Relaxed structures: Cmc21 WP2(010) on P63/mmc Ru(10-11)

6 cells of WP2(010) on 7 of Ru(10-11), with [001] along [10-1-2]; the film is strained by −0.7% and −2.1% in the plane and +0.8% along its normal. The learned potential PET-MAD placed the film on the substrate, for up to three pairs of terminations. DFT then relaxed up to 6 Å on each side of the interface, with the rest of the substrate held and the rest of the film rigid, and the same atoms of each slab alone.

The interface (72 P, 84 Ru and 36 W atoms), relaxed in r2SCAN+rVV10:
192
Lattice="0 9.7305 0 -9.4471 -4.8653 0 0 0 40.96" pbc="T T F"
Ru -6.749 -0.173 6.674
Ru -4.05 -0.173 6.674
Ru -1.351 -0.173 6.674
Ru -8.099 4.692 6.674
Ru -5.4 4.692 6.674
Ru -2.7 4.692 6.674
Ru -0.001 4.692 6.674
Ru -8.098 -2.393 6.958
Ru -5.398 -2.393 6.958
Ru -6.748 2.472 6.958
Ru -4.049 2.472 6.958
Ru -1.35 2.472 6.958
Ru -2.699 7.337 6.958
Ru 0 7.337 6.958
Ru -8.1 0.918 8.63
Ru -5.4 0.918 8.63
Ru -2.701 0.918 8.63
Ru -0.002 0.918 8.63
Ru -6.75 5.783 8.63
Ru -4.051 5.783 8.63
Ru -1.352 5.783 8.63
Ru -6.748 -1.321 8.934
Ru -4.049 -1.321 8.934
Ru -8.098 3.544 8.934
Ru -5.399 3.544 8.934
Ru -2.7 3.544 8.934
Ru 0 3.544 8.934
Ru -1.35 8.409 8.934
Ru -8.098 -2.809 10.683
Ru -6.749 2.057 10.683
Ru -4.049 2.057 10.683
Ru -1.35 2.057 10.683
Ru -5.399 6.922 10.683
Ru -2.7 6.922 10.683
Ru -0.001 6.922 10.683
Ru -8.098 -0.189 11.02
Ru -5.399 -0.188 11.02
Ru -2.7 -0.189 11.02
Ru -6.748 4.677 11.02
Ru -4.049 4.677 11.02
Ru -1.35 4.677 11.02
Ru -0.001 9.542 11.02
Ru -9.444 -1.678 12.722
Ru -6.75 -1.68 12.729
Ru -4.061 -1.682 12.718
Ru -8.089 3.186 12.714
Ru -5.401 3.19 12.729
Ru -2.706 3.191 12.72
Ru -1.35 8.053 12.704
Ru -1.354 0.949 13.043
Ru -8.1 -3.913 13.051
Ru -9.443 0.938 13.06
Ru -6.742 0.94 13.06
Ru -4.053 0.952 13.053
Ru -5.411 5.807 13.059
Ru -2.708 5.806 13.056
Ru -2.711 -0.544 14.707
Ru -0.002 9.191 14.715
Ru -8.094 -0.526 14.772
Ru -5.386 -0.516 14.779
Ru -6.766 4.347 14.781
Ru -4.057 4.337 14.772
Ru -1.357 4.326 14.76
Ru -9.434 -2.765 15.113
Ru -6.748 -2.758 15.149
Ru -8.1 2.104 15.118
Ru -5.409 2.113 15.149
Ru -2.72 2.099 15.11
Ru -1.355 6.946 15.113
Ru -4.057 6.963 15.123
Ru -1.361 0.517 16.646
Ru -3.969 0.515 16.803
Ru -8.189 5.381 16.811
Ru -2.707 5.412 16.821
Ru -0.008 5.409 16.82
Ru -6.723 0.545 16.864
Ru -5.442 5.417 16.86
Ru -8.168 -1.643 17.133
Ru -3.987 3.222 17.136
Ru -2.713 8.039 17.14
Ru -0.002 8.044 17.144
Ru -5.46 -1.672 17.203
Ru -6.689 3.193 17.21
Ru -1.357 3.229 17.154
P -5.122 1.635 18.34
P -7.034 -3.232 18.355
P -8.052 1.684 18.359
P -4.115 6.528 18.375
P -1.351 6.484 18.431
P -1.299 1.445 18.631
W -2.918 0.05 19.705
W -9.217 0.092 19.745
W -9.161 4.911 19.714
W -2.876 4.959 19.746
W -6.09 0.034 19.764
W -5.994 4.911 19.759
P -7.704 -1.773 19.876
P -4.538 -1.756 19.933
P -7.537 3.107 19.926
P -4.381 3.085 19.863
P -1.324 3.144 19.912
P -1.319 8.012 19.953
P -7.634 0.626 21.534
P -4.466 0.605 21.503
P -1.321 0.603 21.505
P -7.617 5.473 21.511
P -4.458 5.492 21.539
P -1.323 5.511 21.547
W -9.201 -2.375 21.734
W -2.889 2.491 21.73
W -6.055 -2.383 21.765
W -9.192 2.508 21.78
W -6.031 2.484 21.757
W -2.897 7.374 21.782
P -7.625 -0.929 22.998
P -4.479 -0.924 23.004
P -7.608 3.938 23.003
P -4.465 3.934 22.998
P -1.322 3.94 22.997
P -1.32 8.812 23.014
P -9.194 -3.339 24.062
P -9.194 1.526 24.062
P -6.045 1.526 24.062
P -2.896 1.526 24.062
P -6.045 6.391 24.062
P -2.896 6.391 24.062
W -7.62 0.069 25.295
W -4.471 0.069 25.295
W -1.322 0.069 25.295
W -7.62 4.934 25.295
W -4.471 4.934 25.295
W -1.322 4.934 25.295
P -9.194 -1.803 25.547
P -6.045 -1.803 25.547
P -9.194 3.062 25.547
P -6.045 3.062 25.547
P -2.896 3.062 25.547
P -2.896 7.927 25.547
P -9.194 -4.236 27.123
P -9.194 0.629 27.123
P -6.045 0.629 27.123
P -2.896 0.629 27.123
P -6.045 5.494 27.123
P -2.896 5.494 27.123
W -7.62 -2.364 27.375
W -7.62 2.502 27.375
W -4.471 2.502 27.375
W -1.322 2.502 27.375
W -4.471 7.367 27.375
W -1.322 7.367 27.375
P -9.194 -0.907 28.608
P -6.045 -0.907 28.608
P -2.896 -0.907 28.608
P -9.194 3.958 28.608
P -6.045 3.958 28.608
P -2.896 3.958 28.608
P -7.617 -3.372 29.663
P -7.617 1.494 29.663
P -4.468 1.494 29.663
P -1.319 1.494 29.663
P -4.468 6.359 29.663
P -1.319 6.359 29.663
W -9.19 0.077 30.934
W -6.041 0.077 30.934
W -2.892 0.077 30.934
W -9.19 4.942 30.934
W -6.041 4.942 30.934
W -2.892 4.942 30.934
P -7.615 -1.791 31.095
P -4.466 -1.791 31.095
P -7.615 3.074 31.095
P -4.466 3.074 31.095
P -1.317 3.074 31.095
P -1.317 7.939 31.095
W -9.19 -2.34 32.849
W -6.04 -2.34 32.849
W -9.19 2.525 32.849
W -6.04 2.525 32.849
W -2.891 2.525 32.849
W -2.891 7.391 32.849
P -7.615 0.611 32.888
P -4.466 0.611 32.888
P -1.317 0.611 32.888
P -7.615 5.476 32.888
P -4.466 5.476 32.888
P -1.317 5.476 32.888
P -7.614 -1.084 34.3
P -4.465 -1.084 34.3
P -7.614 3.781 34.3
P -4.465 3.781 34.3
P -1.316 3.781 34.3
P -1.316 8.647 34.3

The strained slab of Cmc21 WP2(010) alone (72 P and 36 W atoms), relaxed in r2SCAN+rVV10:
108
Lattice="0 9.7305 0 -9.4471 -4.8653 0 0 0 30.24" pbc="T T F"
P -7.638 -3.459 7.14
P -7.638 1.406 7.14
P -4.489 1.406 7.14
P -1.339 1.406 7.14
P -4.489 6.271 7.14
P -1.339 6.271 7.14
P -7.638 -1.833 8.643
P -4.489 -1.833 8.643
W -9.215 0.106 8.556
W -6.066 0.106 8.556
W -2.917 0.106 8.556
P -7.638 3.032 8.643
P -4.489 3.032 8.643
P -1.34 3.032 8.643
W -9.215 4.971 8.556
W -6.066 4.971 8.556
W -2.917 4.971 8.556
P -1.34 7.897 8.643
P -7.638 0.608 10.336
P -4.489 0.608 10.336
P -1.34 0.608 10.336
P -7.638 5.473 10.336
P -4.489 5.473 10.336
P -1.34 5.473 10.336
W -9.211 -2.378 10.526
W -6.062 -2.378 10.526
W -9.211 2.488 10.526
W -6.062 2.488 10.526
W -2.913 2.488 10.526
W -2.913 7.353 10.526
P -7.638 -0.941 11.794
P -4.489 -0.941 11.794
P -7.638 3.924 11.794
P -4.489 3.924 11.794
P -1.34 3.924 11.794
P -1.34 8.79 11.794
P -9.212 -3.34 12.848
P -9.212 1.526 12.848
P -6.063 1.526 12.848
P -2.914 1.526 12.848
P -6.063 6.391 12.848
P -2.914 6.391 12.848
W -7.637 0.069 14.081
W -4.488 0.069 14.081
W -1.339 0.069 14.081
W -7.637 4.934 14.081
W -4.488 4.934 14.081
W -1.339 4.934 14.081
P -9.212 -1.804 14.333
P -6.063 -1.804 14.333
P -9.212 3.062 14.333
P -6.063 3.062 14.333
P -2.914 3.062 14.333
P -2.914 7.927 14.333
P -9.212 -4.237 15.909
P -9.212 0.628 15.909
P -6.063 0.628 15.909
P -2.914 0.628 15.909
P -6.063 5.494 15.909
P -2.914 5.494 15.909
W -7.637 -2.364 16.161
W -7.637 2.501 16.161
W -4.488 2.501 16.161
W -1.339 2.501 16.161
W -4.488 7.367 16.161
W -1.339 7.367 16.161
P -9.212 -0.908 17.395
P -6.063 -0.908 17.395
P -2.914 -0.908 17.395
P -9.212 3.958 17.395
P -6.063 3.958 17.395
P -2.914 3.958 17.395
P -7.634 -3.372 18.449
P -7.634 1.493 18.449
P -4.485 1.493 18.449
P -1.336 1.493 18.449
P -4.485 6.358 18.449
P -1.336 6.358 18.449
W -9.208 0.077 19.721
W -6.059 0.077 19.721
W -2.91 0.077 19.721
W -9.208 4.942 19.721
W -6.059 4.942 19.721
W -2.91 4.942 19.721
P -7.633 -1.792 19.881
P -4.484 -1.792 19.881
P -7.633 3.074 19.881
P -4.484 3.074 19.881
P -1.335 3.074 19.881
P -1.335 7.939 19.881
W -9.207 -2.34 21.635
W -6.058 -2.34 21.635
W -9.207 2.525 21.635
W -6.058 2.525 21.635
W -2.909 2.525 21.635
W -2.909 7.39 21.635
P -7.633 0.61 21.674
P -4.484 0.61 21.674
P -1.335 0.61 21.674
P -7.633 5.476 21.674
P -4.484 5.476 21.674
P -1.335 5.476 21.674
P -7.632 -1.084 23.086
P -4.483 -1.084 23.086
P -7.632 3.781 23.086
P -4.483 3.781 23.086
P -1.334 3.781 23.086
P -1.334 8.646 23.086
